Relaxed surfaces of Y4Pd3Ga16 (P4/mmm)

Miller indices refer to the conventional cell with roughly a = 6.1 Å, c = 10.9 Å. A slab's termination, or an adsorbate's site, needn't be the most stable one. Unless it was free, the lattice is the bulk crystal's, which may come from another functional.

A (203) slab (80 Ga, 15 Pd and 20 Y atoms), relaxed in PBEsol with the first 36 atoms held:
115
Lattice="6.1242 0 0 0 28.5819 0 0 0 26.3152" pbc="T T F"
Pd 0 20.709 11.628
Ga 0 2.504 12.341
Ga 1.57 0.289 12.533
Ga 4.554 0.289 12.533
Ga 1.57 14.63 12.473
Ga 4.554 14.63 12.473
Y 3.062 2.859 12.639
Ga 1.774 5.589 12.615
Ga 4.35 5.589 12.615
Y 0 17.15 12.639
Ga 3.062 17.069 12.571
Pd 3.062 12.579 12.801
Pd 0 26.87 12.801
Y 0 8.008 12.963
Ga 3.062 8.089 13.031
Ga 1.774 19.568 12.987
Ga 4.35 19.568 12.987
Y 3.062 22.299 12.963
Ga 1.57 10.527 13.129
Ga 4.554 10.527 13.129
Ga 1.57 24.869 13.069
Ga 4.554 24.869 13.069
Ga 0 22.654 13.261
Pd 0 4.449 13.974
Ga 0 14.826 14.687
Ga 1.57 26.953 14.818
Ga 4.554 26.953 14.818
Ga 3.062 0.809 14.917
Ga 1.57 12.612 14.878
Ga 4.554 12.612 14.878
Y 0 0.89 14.985
Y 3.062 15.181 14.985
Ga 1.774 17.912 14.961
Ga 4.35 17.912 14.961
Pd 0 10.611 15.147
Pd 3.062 24.902 15.147
Ga 0 6.283 7.676
Ga 1.803 9.577 7.734
Ga 4.321 9.577 7.734
Ga 1.468 18.375 7.659
Ga 4.656 18.375 7.659
Ga 1.679 4.111 7.798
Ga 4.445 4.111 7.798
Ga 3.062 20.975 7.8
Y 3.062 6.76 7.982
Y 0 20.927 8.096
Ga 1.667 23.509 8.059
Ga 4.457 23.509 8.059
Ga 1.495 0.17 8.203
Ga 4.629 0.17 8.203
Pd 0 2.236 8.233
Ga 3.062 12.035 8.202
Ga 1.538 14.448 8.186
Ga 4.586 14.448 8.186
Pd 3.062 16.5 8.19
Ga 0 26.269 8.245
Y 3.062 26.2 8.343
Y 0 11.861 8.377
Pd 0 8.408 9.167
Ga 0 18.728 10.038
Ga 1.622 2.227 10.094
Ga 4.503 2.227 10.094
Ga 1.503 16.507 10.099
Ga 4.621 16.507 10.099
Ga 3.062 4.737 10.215
Ga 1.794 21.862 10.218
Ga 4.33 21.862 10.218
Y 3.062 19.103 10.347
Y 0 4.732 10.422
Pd 3.062 0.188 10.473
Pd 0 14.51 10.5
Ga 1.73 7.235 10.572
Ga 4.394 7.235 10.572
Y 3.062 9.937 10.64
Ga 1.616 12.565 10.673
Ga 4.508 12.565 10.673
Y 0 24.197 10.688
Ga 3.062 24.337 10.672
Ga 1.451 26.823 10.684
Ga 4.673 26.823 10.684
Ga 0 10.277 10.882
Y 3.062 6.071 15.23
Y 0 20.367 15.181
Ga 1.789 3.319 15.353
Ga 4.335 3.319 15.353
Ga 3.062 20.412 15.388
Ga 1.523 8.644 15.491
Ga 4.602 8.644 15.491
Ga 1.607 22.872 15.5
Ga 4.517 22.872 15.5
Ga 0 6.442 15.553
Pd 0 16.751 16.329
Y 0 13.297 17.214
Ga 0 26.892 17.212
Y 3.062 27.535 17.275
Pd 3.062 8.673 17.416
Ga 1.552 10.725 17.406
Ga 4.572 10.725 17.406
Ga 3.062 13.115 17.383
Pd 0 22.811 17.383
Ga 1.602 24.809 17.4
Ga 4.522 24.809 17.4
Y 0 4.27 17.501
Ga 1.839 1.882 17.56
Ga 4.285 1.882 17.56
Y 3.062 18.356 17.585
Ga 3.062 4.351 17.78
Ga 1.79 15.586 17.849
Ga 4.334 15.586 17.849
Ga 1.682 20.974 17.819
Ga 4.442 20.974 17.819
Ga 1.46 6.817 17.943
Ga 4.665 6.817 17.943
Ga 0 18.807 17.917
Pd 0 0.51 18.079

A (203) slab (80 Ga, 15 Pd and 20 Y atoms), relaxed in PBEsol with the first 46 atoms held:
115
Lattice="6.1242 0 0 0 28.5819 0 0 0 26.8968" pbc="T T F"
Pd 0 4.449 11.497
Ga 0 14.826 12.21
Ga 1.57 26.953 12.341
Ga 4.554 26.953 12.341
Ga 3.062 0.809 12.44
Ga 1.57 12.612 12.401
Ga 4.554 12.612 12.401
Y 0 0.89 12.508
Y 3.062 15.181 12.508
Ga 1.774 17.912 12.484
Ga 4.35 17.912 12.484
Pd 0 10.611 12.67
Pd 3.062 24.902 12.67
Y 3.062 6.04 12.832
Y 0 20.331 12.832
Ga 1.774 3.309 12.856
Ga 4.35 3.309 12.856
Ga 1.57 8.609 12.938
Ga 4.554 8.609 12.938
Ga 3.062 20.412 12.899
Ga 1.57 22.85 12.998
Ga 4.554 22.85 12.998
Ga 0 6.395 13.129
Pd 0 16.772 13.842
Ga 0 27.149 14.556
Ga 1.57 10.694 14.687
Ga 4.554 10.694 14.687
Ga 1.57 24.934 14.747
Ga 4.554 24.934 14.747
Ga 1.774 1.653 14.829
Ga 4.35 1.653 14.829
Ga 3.062 13.132 14.785
Y 0 13.213 14.853
Y 3.062 27.504 14.853
Pd 3.062 8.642 15.015
Pd 0 22.933 15.015
Y 0 4.072 15.177
Ga 3.062 4.152 15.245
Ga 1.774 15.632 15.201
Ga 4.35 15.632 15.201
Y 3.062 18.363 15.177
Ga 1.57 6.591 15.343
Ga 4.554 6.591 15.343
Ga 1.57 20.932 15.284
Ga 4.554 20.932 15.284
Ga 0 18.717 15.475
Ga 1.47 2.106 7.528
Ga 4.654 2.106 7.528
Ga 3.062 4.701 7.66
Ga 1.706 16.331 7.729
Ga 4.418 16.331 7.729
Ga 1.806 21.84 7.714
Ga 4.318 21.84 7.714
Ga 1.657 7.231 7.915
Ga 4.467 7.231 7.915
Y 3.062 19.025 7.876
Y 0 4.655 7.957
Pd 3.062 0.227 8.058
Ga 0 9.999 8.12
Ga 1.516 12.456 8.065
Ga 4.608 12.456 8.065
Pd 0 14.491 8.115
Ga 3.062 24.321 8.059
Ga 1.54 26.752 8.055
Ga 4.584 26.752 8.055
Y 3.062 9.908 8.214
Y 0 24.154 8.256
Pd 0 20.79 9.169
Ga 0 2.469 9.907
Ga 1.501 0.249 9.964
Ga 4.623 0.249 9.964
Ga 1.627 14.541 9.974
Ga 4.498 14.541 9.974
Ga 1.793 5.596 10.081
Ga 4.331 5.596 10.081
Y 0 17.132 10.148
Ga 3.062 17.063 10.124
Y 3.062 2.84 10.218
Pd 3.062 12.493 10.354
Ga 1.746 19.564 10.447
Ga 4.378 19.564 10.447
Pd 0 26.838 10.365
Ga 3.062 8.066 10.542
Y 3.062 22.278 10.55
Ga 1.627 24.905 10.533
Ga 4.498 24.905 10.533
Y 0 7.927 10.554
Ga 1.451 10.556 10.554
Ga 4.673 10.556 10.554
Ga 0 22.665 10.792
Pd 0 0.484 16.181
Ga 0 10.606 17.084
Y 3.062 11.253 17.144
Ga 1.694 23.188 17.142
Ga 4.43 23.188 17.142
Y 0 25.647 17.092
Pd 0 6.528 17.266
Ga 1.6 8.522 17.254
Ga 4.524 8.522 17.254
Pd 3.062 20.97 17.293
Ga 3.062 25.564 17.266
Ga 1.837 14.143 17.399
Ga 4.287 14.143 17.399
Y 0 16.525 17.4
Y 3.062 2.104 17.454
Ga 1.692 4.712 17.733
Ga 4.432 4.712 17.733
Ga 3.062 16.542 17.688
Ga 1.772 27.958 17.745
Ga 4.352 27.958 17.745
Ga 1.473 19.032 17.841
Ga 4.651 19.032 17.841
Ga 0 2.496 17.864
Pd 0 12.796 17.97
Ga 0 21.415 18.075

A (001) slab (16 Ga, 3 Pd and 4 Y atoms), relaxed in PBEsol with the first 7 atoms held:
23
Lattice="6.1242 0 0 0 6.1242 0 0 0 24.1708" pbc="T T F"
Ga 0 0 10.19
Ga 1.57 1.57 11.763
Ga 4.554 1.57 11.763
Ga 1.57 4.554 11.763
Ga 4.554 4.554 11.763
Pd 3.062 0 13.124
Pd 0 3.062 13.124
Ga 1.754 1.754 7.462
Ga 4.37 1.754 7.462
Ga 1.754 4.37 7.462
Ga 4.37 4.37 7.462
Pd 0 0 7.821
Y 3.062 0 9.643
Y 0 3.062 9.643
Ga 3.062 3.062 9.828
Ga 1.506 1.506 14.476
Ga 4.618 1.506 14.476
Ga 1.506 4.618 14.476
Ga 4.618 4.618 14.476
Ga 3.062 3.062 16.228
Ga 0 0 16.323
Y 3.062 0 16.441
Y 0 3.062 16.441

A (101) slab (64 Ga, 12 Pd and 16 Y atoms), relaxed in PBEsol:
92
Lattice="12.2484 0 0 0 12.5439 0 0 0 25.9894" pbc="T T F"
Pd 0 3.051 8.021
Ga 1.78 1.333 8.254
Ga 10.468 1.333 8.254
Pd 0 9.495 8.261
Ga 4.829 1.041 8.449
Ga 7.42 1.041 8.449
Ga 0 11.914 8.443
Ga 6.124 11.155 8.644
Y 3.013 11.208 8.73
Y 9.235 11.208 8.73
Ga 2.061 8.346 8.796
Ga 10.187 8.346 8.796
Ga 4.691 8.689 8.975
Ga 7.557 8.689 8.975
Ga 3.158 6.042 9.2
Ga 9.091 6.042 9.2
Y 0 6.134 9.283
Ga 4.751 3.62 9.56
Ga 7.497 3.62 9.56
Ga 1.77 3.736 9.551
Ga 10.478 3.736 9.551
Y 6.124 6.142 9.571
Pd 3.242 1.775 10.383
Pd 9.007 1.775 10.383
Ga 1.515 12.47 10.875
Ga 10.734 12.47 10.875
Ga 4.685 12.323 10.999
Ga 7.564 12.323 10.999
Y 0 9.845 11.083
Ga 1.759 7.412 11.358
Ga 4.31 7.446 11.405
Ga 7.939 7.446 11.405
Ga 10.489 7.412 11.358
Ga 3.062 9.952 11.382
Ga 9.187 9.952 11.382
Ga 0 4.327 11.627
Y 6.124 9.769 11.572
Ga 6.124 4.348 11.919
Y 3.094 4.741 12.056
Y 9.154 4.741 12.056
Ga 1.625 2.211 12.28
Ga 10.623 2.211 12.28
Ga 4.615 2.2 12.471
Ga 7.634 2.2 12.471
Pd 0 0.34 12.888
Pd 0 6.494 12.955
Pd 6.124 6.634 13.034
Pd 6.124 0.244 13.101
Ga 1.509 10.928 13.519
Ga 10.739 10.928 13.519
Ga 4.499 10.917 13.71
Ga 7.75 10.917 13.71
Y 3.03 8.387 13.934
Y 9.218 8.387 13.934
Ga 0 8.78 14.07
Y 0 3.359 14.418
Ga 6.124 8.801 14.362
Ga 3.062 3.176 14.608
Ga 9.186 3.176 14.608
Ga 1.815 5.681 14.585
Ga 4.365 5.716 14.632
Ga 7.884 5.716 14.632
Ga 10.434 5.681 14.585
Y 6.124 3.283 14.906
Ga 1.44 0.805 14.99
Ga 10.809 0.805 14.99
Ga 4.61 0.658 15.115
Ga 7.639 0.658 15.115
Pd 2.882 11.353 15.606
Pd 9.366 11.353 15.606
Y 0 6.986 16.418
Ga 4.354 9.392 16.439
Ga 7.895 9.392 16.439
Ga 1.373 9.508 16.43
Ga 10.875 9.508 16.43
Y 6.124 6.994 16.706
Ga 2.967 7.086 16.79
Ga 9.282 7.086 16.79
Ga 1.433 4.439 17.014
Ga 10.816 4.439 17.014
Ga 4.063 4.781 17.193
Ga 8.186 4.781 17.193
Y 3.111 1.92 17.26
Y 9.137 1.92 17.26
Ga 0 1.973 17.345
Ga 6.124 1.214 17.547
Ga 1.295 12.087 17.541
Ga 10.953 12.087 17.541
Pd 6.124 3.632 17.729
Ga 4.344 11.795 17.735
Ga 7.904 11.795 17.735
Pd 6.124 10.077 17.968

A (102) slab (48 Ga, 9 Pd and 12 Y atoms), relaxed in PBEsol with the first 26 atoms held:
69
Lattice="6.1242 0 0 0 16.4276 0 0 0 27.1773" pbc="T T F"
Ga 1.774 10.539 11.365
Ga 4.35 10.539 11.365
Y 3.062 13.245 11.731
Ga 0 13.554 12.077
Pd 0 1.364 12.223
Ga 1.57 3.384 12.244
Ga 4.554 3.384 12.244
Ga 1.57 15.773 12.203
Ga 4.554 15.773 12.203
Ga 0 5.603 12.37
Y 3.062 5.911 12.716
Ga 1.774 8.618 13.082
Ga 4.35 8.618 13.082
Y 0 10.962 13.772
Ga 3.062 11.032 13.85
Ga 1.57 1.159 14.232
Ga 4.554 1.159 14.232
Pd 0 7.295 14.264
Ga 1.57 13.432 14.296
Ga 4.554 13.432 14.296
Pd 3.062 15.509 14.264
Ga 3.062 3.558 14.678
Y 0 3.628 14.756
Ga 1.774 5.973 15.446
Ga 4.35 5.973 15.446
Y 3.062 8.679 15.812
Ga 0 1.537 7.738
Y 3.062 1.373 7.788
Ga 1.441 3.871 8.04
Ga 4.683 3.871 8.04
Ga 1.667 7.901 8.122
Ga 4.457 7.901 8.122
Pd 0 5.987 8.284
Ga 0 10.079 8.321
Y 3.062 10.456 8.705
Ga 1.777 13.237 8.82
Ga 4.347 13.237 8.82
Y 0 15.478 9.694
Ga 3.062 15.545 9.733
Ga 1.446 1.639 10.14
Ga 4.678 1.639 10.14
Ga 1.63 5.685 10.105
Ga 4.494 5.685 10.105
Pd 3.062 3.597 10.209
Pd 0 11.903 10.183
Ga 3.062 8.122 10.594
Y 0 8.119 10.804
Ga 0 9.015 16.13
Pd 0 13.228 16.256
Ga 0 0.932 16.369
Ga 1.509 11.212 16.375
Ga 4.615 11.212 16.375
Ga 1.649 15.157 16.388
Ga 4.475 15.157 16.388
Y 3.062 1.398 16.708
Ga 1.786 4.155 17.454
Ga 4.338 4.155 17.454
Y 0 6.564 17.747
Ga 3.062 6.519 17.983
Pd 0 2.59 18.134
Pd 3.062 10.958 18.276
Ga 1.538 13.001 18.545
Ga 4.586 13.001 18.545
Ga 1.448 9.044 18.556
Ga 4.676 9.044 18.556
Y 0 15.609 18.714
Ga 3.062 15.377 18.898
Ga 1.798 1.498 19.489
Ga 4.326 1.498 19.489

A (110) slab (48 Ga, 9 Pd and 12 Y atoms), relaxed in PBEsol with the first 23 atoms held:
69
Lattice="8.661 0 0 0 10.9473 0 0 0 26.4695" pbc="T T F"
Ga 4.33 0 11.98
Y 2.165 2.076 12.324
Y 6.496 2.076 12.324
Ga 4.33 4.113 12.269
Pd 2.165 5.474 12.324
Pd 6.496 5.474 12.324
Ga 4.33 6.834 12.269
Y 2.165 8.871 12.324
Y 6.496 8.871 12.324
Ga 0 4.113 12.379
Ga 0 6.834 12.379
Ga 0 0 12.667
Ga 1.822 0 14.489
Pd 4.33 0 14.489
Ga 6.839 0 14.489
Ga 0 2.182 14.489
Ga 4.33 2.54 14.489
Ga 2.11 4.113 14.489
Ga 6.551 4.113 14.489
Ga 2.11 6.834 14.489
Ga 6.551 6.834 14.489
Ga 4.33 8.408 14.489
Ga 0 8.765 14.489
Ga 0 0 7.551
Ga 0 4.16 7.841
Ga 0 6.787 7.841
Ga 4.33 4.079 7.95
Ga 4.33 6.868 7.95
Ga 4.33 0 8.102
Y 2.073 2.073 8.1
Y 6.588 2.073 8.1
Pd 2.195 5.474 8.077
Pd 6.466 5.474 8.077
Y 2.073 8.874 8.1
Y 6.588 8.874 8.1
Ga 2.518 0 10.126
Ga 6.143 0 10.126
Ga 4.33 2.137 10.102
Ga 4.33 8.81 10.102
Pd 0 0 10.201
Ga 0 2.528 10.163
Ga 2.224 4.113 10.154
Ga 6.437 4.113 10.154
Ga 2.224 6.834 10.154
Ga 6.437 6.834 10.154
Ga 0 8.42 10.163
Ga 0 0 16.249
Y 2.161 2.067 16.628
Y 6.5 2.067 16.628
Pd 2.16 5.474 16.624
Pd 6.501 5.474 16.624
Y 2.161 8.88 16.628
Y 6.5 8.88 16.628
Ga 0 4.114 16.734
Ga 0 6.834 16.734
Ga 4.33 4.116 16.773
Ga 4.33 6.832 16.773
Ga 4.33 0 17.102
Pd 0 0 18.625
Ga 4.33 2.296 18.863
Ga 0 2.513 18.936
Ga 0 8.434 18.936
Ga 4.33 8.651 18.863
Ga 2.471 0 19.04
Ga 6.19 0 19.04
Ga 2.174 4.163 18.981
Ga 6.487 4.163 18.981
Ga 2.174 6.784 18.981
Ga 6.487 6.784 18.981

A (111) slab (48 Ga, 9 Pd and 12 Y atoms), relaxed in PBEsol:
69
Lattice="8.661 0 0 4.3305 11.7727 0 0 0 26.7422" pbc="T T F"
Ga 4.331 11.014 7.624
Ga 6.554 6.376 7.8
Ga 10.765 6.379 7.802
Y 2.249 1.046 8.281
Y 6.411 1.044 8.282
Ga 4.331 8.014 8.428
Ga 8.659 7.938 8.498
Ga 8.66 3.049 8.699
Ga 4.33 3.129 8.661
Ga 6.272 9.844 8.881
Ga 11.049 9.84 8.875
Pd 2.138 4.308 9.325
Pd 6.522 4.308 9.324
Pd 8.662 10.282 9.452
Ga 4.33 5.583 9.754
Ga 8.661 5.611 9.889
Ga 8.66 0.476 10.159
Ga 4.329 0.827 10.324
Y 6.434 7.451 10.76
Y 10.888 7.452 10.761
Ga 4.329 9.595 10.831
Ga 2.084 2.259 10.857
Ga 6.576 2.259 10.857
Ga 8.66 9.236 11.664
Ga 2.11 4.743 11.845
Ga 6.552 4.743 11.845
Y 6.488 11.286 12.07
Y 10.832 11.287 12.07
Ga 4.33 6.215 12.468
Ga 8.661 6.537 12.588
Ga 8.661 1.448 12.831
Ga 4.33 1.413 12.895
Pd 2.165 2.7 13.371
Pd 6.496 2.7 13.371
Pd 4.33 8.587 13.371
Ga 6.834 8.586 13.371
Ga 10.488 8.587 13.371
Ga 8.662 3.988 13.847
Ga 4.33 3.953 13.911
Ga 8.661 10.637 14.154
Ga 4.331 10.959 14.274
Y 2.173 5.888 14.673
Y 6.49 5.887 14.672
Ga 2.22 0.658 14.897
Ga 6.44 0.658 14.897
Ga 8.661 7.938 15.078
Ga 2.246 3.142 15.885
Ga 6.415 3.142 15.885
Ga 4.332 7.579 15.912
Y 6.434 9.721 15.982
Y 10.888 9.722 15.982
Ga 8.662 4.574 16.418
Ga 4.331 4.925 16.583
Ga 8.661 11.562 16.853
Ga 4.331 11.591 16.988
Pd 8.66 6.892 17.291
Pd 2.193 1.093 17.417
Pd 6.469 1.093 17.418
Ga 6.273 7.334 17.867
Ga 11.049 7.33 17.861
Ga 4.331 2.352 18.043
Ga 8.661 2.272 18.081
Ga 8.663 9.236 18.244
Ga 4.33 9.159 18.314
Y 2.081 4.355 18.461
Y 6.581 4.357 18.46
Ga 6.557 10.795 18.94
Ga 10.768 10.797 18.943
Ga 4.33 6.159 19.118

A (113) slab (64 Ga, 12 Pd and 16 Y atoms), relaxed in PBEsol:
92
Lattice="8.661 0 0 4.3305 16.9888 0 0 0 26.0195" pbc="T T F"
Ga 4.33 15.387 7.825
Ga 4.33 1.467 7.88
Ga 8.661 1.239 7.956
Ga 8.661 4.039 8.129
Ga 4.33 4.092 8.154
Ga 2.122 7.686 8.326
Ga 6.539 7.686 8.326
Ga 6.265 13.674 8.484
Ga 11.057 13.674 8.484
Y 6.437 10.624 8.778
Y 10.885 10.624 8.778
Pd 2.142 5.187 8.892
Pd 6.519 5.187 8.892
Ga 2.145 2.583 8.958
Ga 6.516 2.583 8.958
Pd 8.661 13.704 9.071
Y 6.715 16.595 9.063
Y 10.607 16.595 9.063
Ga 4.33 8.729 9.619
Ga 4.33 12.447 9.742
Ga 8.661 6.235 9.758
Ga 8.661 8.932 9.845
Ga 4.33 6.111 9.874
Ga 8.661 11.633 10.339
Ga 4.33 15.085 10.519
Ga 8.661 0.917 10.604
Ga 4.33 1.113 10.622
Ga 8.661 15.305 10.897
Ga 2.235 4.359 11.235
Ga 6.426 4.359 11.235
Y 2.14 7.337 11.477
Y 6.521 7.337 11.477
Pd 4.33 10.533 11.515
Pd 2.13 1.867 11.64
Pd 6.531 1.867 11.64
Ga 6.849 10.306 11.651
Ga 10.473 10.306 11.651
Y 6.488 13.29 11.77
Y 10.834 13.29 11.77
Ga 6.405 16.325 11.967
Ga 10.916 16.325 11.967
Ga 8.661 5.419 12.433
Ga 4.33 2.853 12.593
Ga 8.661 2.721 12.717
Ga 4.33 5.679 12.728
Ga 8.661 8.877 12.894
Ga 4.33 8.543 13.126
Ga 8.661 11.741 13.292
Ga 4.33 14.699 13.302
Ga 8.661 14.567 13.427
Ga 4.33 12.001 13.587
Ga 2.075 1.095 14.053
Ga 6.586 1.095 14.053
Y 2.157 4.13 14.25
Y 6.504 4.13 14.25
Ga 2.518 7.114 14.369
Ga 6.143 7.114 14.369
Pd 6.461 15.553 14.379
Pd 10.861 15.553 14.379
Pd 8.661 6.887 14.504
Y 6.471 10.083 14.542
Y 10.851 10.083 14.542
Ga 6.566 13.061 14.784
Ga 10.756 13.061 14.784
Ga 4.33 2.115 15.122
Ga 8.661 16.307 15.398
Ga 4.33 16.503 15.416
Ga 8.661 2.335 15.5
Ga 4.33 5.787 15.681
Ga 8.661 11.309 16.146
Ga 4.33 8.488 16.175
Ga 8.661 4.973 16.278
Ga 4.33 11.185 16.262
Ga 8.661 8.691 16.401
Pd 4.33 3.716 16.948
Y 2.385 0.825 16.957
Y 6.276 0.825 16.957
Pd 6.472 12.233 17.127
Pd 10.85 12.233 17.127
Ga 6.475 14.837 17.061
Ga 10.846 14.837 17.061
Y 2.107 6.796 17.241
Y 6.554 6.796 17.241
Ga 1.934 3.746 17.536
Ga 6.727 3.746 17.536
Ga 6.452 9.734 17.693
Ga 10.87 9.734 17.693
Ga 8.661 13.328 17.866
Ga 4.33 13.381 17.89
Ga 8.661 15.953 18.139
Ga 4.33 16.181 18.063
Ga 8.661 2.033 18.195

A (112) slab (64 Ga, 12 Pd and 16 Y atoms), relaxed in PBEsol with the first 39 atoms held:
92
Lattice="8.661 0 0 0 13.9591 0 0 0 29.5028" pbc="T T F"
Y 2.165 11.557 12.065
Y 6.496 11.557 12.065
Pd 0 8.585 12.475
Ga 2.509 8.585 12.475
Ga 6.152 8.585 12.475
Y 2.165 5.613 12.885
Y 6.496 5.613 12.885
Ga 2.11 2.673 13.319
Ga 6.551 2.673 13.319
Ga 0 13.189 13.286
Ga 4.33 13.12 13.372
Ga 4.33 10.297 13.829
Ga 4.33 7.455 13.904
Ga 0 10.577 14.051
Pd 2.165 0.262 14.173
Pd 6.496 0.262 14.173
Ga 4.33 3.907 14.295
Ga 0 7.029 14.442
Ga 0 4.187 14.517
Ga 0 1.364 14.974
Ga 2.22 11.811 15.027
Ga 6.44 11.811 15.027
Ga 4.33 1.295 15.06
Y 2.165 8.87 15.461
Y 6.496 8.87 15.461
Ga 1.822 5.898 15.871
Pd 4.33 5.898 15.871
Ga 6.839 5.898 15.871
Y 2.165 2.927 16.281
Y 6.496 2.927 16.281
Ga 4.33 10.502 16.682
Ga 2.22 13.945 16.715
Ga 6.44 13.945 16.715
Ga 0 10.433 16.768
Ga 0 7.61 17.225
Ga 0 4.768 17.3
Ga 4.33 7.89 17.447
Pd 2.165 11.535 17.569
Pd 6.496 11.535 17.569
Ga 0 12.685 7.837
Y 2.276 0.211 8.856
Y 6.385 0.211 8.856
Ga 1.918 11.206 8.859
Ga 6.743 11.206 8.859
Pd 4.33 11.4 9.319
Y 2.094 8.256 9.628
Y 6.567 8.256 9.628
Ga 2.231 5.302 9.74
Ga 6.43 5.302 9.74
Ga 0 1.976 9.774
Ga 4.33 2.083 9.767
Ga 0 10.232 10.357
Ga 0 13.007 10.505
Pd 2.146 2.976 10.751
Pd 6.515 2.976 10.751
Ga 0 6.573 10.821
Ga 4.33 13.34 10.761
Ga 4.33 9.613 10.948
Ga 4.33 6.82 10.998
Ga 4.33 4.058 11.543
Ga 0 4.036 11.608
Ga 2.096 0.59 11.656
Ga 6.564 0.59 11.656
Ga 0 1.242 17.641
Ga 4.33 1.478 17.887
Ga 4.33 4.167 18.015
Ga 4.33 12.675 18.308
Ga 2.097 9.153 18.418
Ga 6.563 9.153 18.418
Ga 0 12.552 18.384
Y 2.215 6.173 18.695
Y 6.446 6.173 18.695
Pd 0 3.189 19.155
Y 2.035 0.32 19.63
Y 6.626 0.32 19.63
Ga 2.365 3.396 19.873
Ga 6.296 3.396 19.873
Ga 0 7.629 20.054
Ga 4.33 7.545 20.237
Ga 2.153 11.336 20.317
Ga 6.508 11.336 20.317
Ga 4.33 1.902 20.662
Ga 4.33 4.959 20.778
Ga 0 5.09 20.818
Pd 2.167 8.759 20.852
Pd 6.494 8.759 20.852
Ga 4.33 12.765 20.957
Ga 0 12.691 21.126
Ga 0 9.995 21.345
Ga 4.33 9.996 21.312
Ga 2.136 6.381 21.899
Ga 6.525 6.381 21.899

A (110) slab (96 Ga, 18 Pd and 24 Y atoms), relaxed in PBEsol:
138
Lattice="8.661 0 0 0 21.8946 0 0 0 28.4019" pbc="T T F"
Ga 0 4.153 7.613
Ga 0 6.794 7.613
Ga 4.33 4.081 7.722
Ga 4.33 6.867 7.722
Ga 4.33 0.118 7.899
Y 2.098 2.09 7.913
Y 6.563 2.09 7.913
Pd 2.194 5.474 7.863
Pd 6.467 5.474 7.863
Y 2.098 8.857 7.913
Y 6.563 8.857 7.913
Ga 4.33 10.829 7.899
Ga 2.43 11.33 9.578
Ga 6.231 11.33 9.578
Ga 2.43 21.512 9.578
Ga 6.231 21.512 9.578
Ga 4.33 13.295 9.695
Ga 2.163 15.114 9.689
Ga 6.498 15.114 9.689
Ga 2.163 17.727 9.689
Ga 6.498 17.727 9.689
Ga 4.33 19.547 9.695
Ga 0 13.477 9.762
Ga 0 19.365 9.762
Ga 4.33 2.116 9.887
Ga 0 2.489 9.908
Ga 2.232 4.101 9.924
Ga 6.429 4.101 9.924
Ga 2.232 6.846 9.924
Ga 6.429 6.846 9.924
Ga 0 8.459 9.908
Ga 4.33 8.831 9.887
Pd 0 10.965 9.977
Pd 0 21.877 9.977
Ga 4.33 11.022 11.525
Ga 4.33 21.82 11.525
Ga 4.33 15.061 11.883
Ga 4.33 17.781 11.883
Y 2.18 2.008 12.025
Y 6.481 2.008 12.025
Y 2.18 8.939 12.025
Y 6.481 8.939 12.025
Ga 0 15.069 11.98
Pd 2.164 16.421 12.039
Pd 6.497 16.421 12.039
Ga 0 17.772 11.98
Ga 0 4.092 12.081
Ga 4.33 4.095 12.054
Pd 2.165 5.474 12.052
Pd 6.496 5.474 12.052
Ga 0 6.856 12.081
Ga 4.33 6.852 12.054
Y 2.155 13.043 12.074
Y 6.506 13.043 12.074
Y 2.155 19.799 12.074
Y 6.506 19.799 12.074
Ga 0 10.975 12.41
Ga 0 21.867 12.41
Ga 1.845 0 14.201
Pd 4.33 0 14.201
Ga 6.816 0 14.201
Ga 0 2.189 14.196
Ga 4.33 2.515 14.24
Ga 2.124 4.116 14.204
Ga 6.537 4.116 14.204
Ga 2.124 6.831 14.204
Ga 6.537 6.831 14.204
Ga 4.33 8.432 14.24
Ga 0 8.758 14.196
Ga 1.845 10.947 14.201
Pd 4.33 10.947 14.201
Ga 6.816 10.947 14.201
Ga 0 13.136 14.206
Ga 4.33 13.463 14.162
Ga 2.124 15.064 14.198
Ga 6.537 15.064 14.198
Ga 2.124 17.778 14.198
Ga 6.537 17.778 14.198
Ga 4.33 19.379 14.162
Ga 0 19.705 14.206
Ga 0 0.028 15.992
Ga 0 10.92 15.992
Y 2.155 2.095 16.328
Y 6.506 2.095 16.328
Y 2.155 8.852 16.328
Y 6.506 8.852 16.328
Ga 0 15.039 16.321
Ga 4.33 15.042 16.348
Pd 2.165 16.421 16.35
Pd 6.496 16.421 16.35
Ga 0 17.803 16.321
Ga 4.33 17.799 16.348
Ga 0 4.122 16.422
Pd 2.164 5.474 16.363
Pd 6.497 5.474 16.363
Ga 0 6.825 16.422
Y 2.18 12.955 16.377
Y 6.481 12.955 16.377
Y 2.18 19.887 16.377
Y 6.481 19.887 16.377
Ga 4.33 4.114 16.519
Ga 4.33 6.833 16.519
Ga 4.33 0.075 16.877
Ga 4.33 10.872 16.877
Pd 0 0.018 18.425
Pd 0 10.929 18.425
Ga 4.33 13.063 18.515
Ga 0 13.436 18.494
Ga 2.232 15.048 18.478
Ga 6.429 15.048 18.478
Ga 2.232 17.794 18.478
Ga 6.429 17.794 18.478
Ga 0 19.406 18.494
Ga 4.33 19.778 18.515
Ga 0 2.53 18.64
Ga 0 8.417 18.64
Ga 4.33 2.347 18.707
Ga 2.163 4.167 18.713
Ga 6.498 4.167 18.713
Ga 2.163 6.78 18.713
Ga 6.498 6.78 18.713
Ga 4.33 8.6 18.707
Ga 2.43 0.383 18.824
Ga 6.231 0.383 18.824
Ga 2.43 10.564 18.824
Ga 6.231 10.564 18.824
Ga 4.33 11.065 20.503
Y 2.098 13.037 20.489
Y 6.563 13.037 20.489
Pd 2.194 16.421 20.539
Pd 6.467 16.421 20.539
Y 2.098 19.805 20.489
Y 6.563 19.805 20.489
Ga 4.33 21.777 20.503
Ga 4.33 15.028 20.68
Ga 4.33 17.814 20.68
Ga 0 15.1 20.789
Ga 0 17.742 20.789
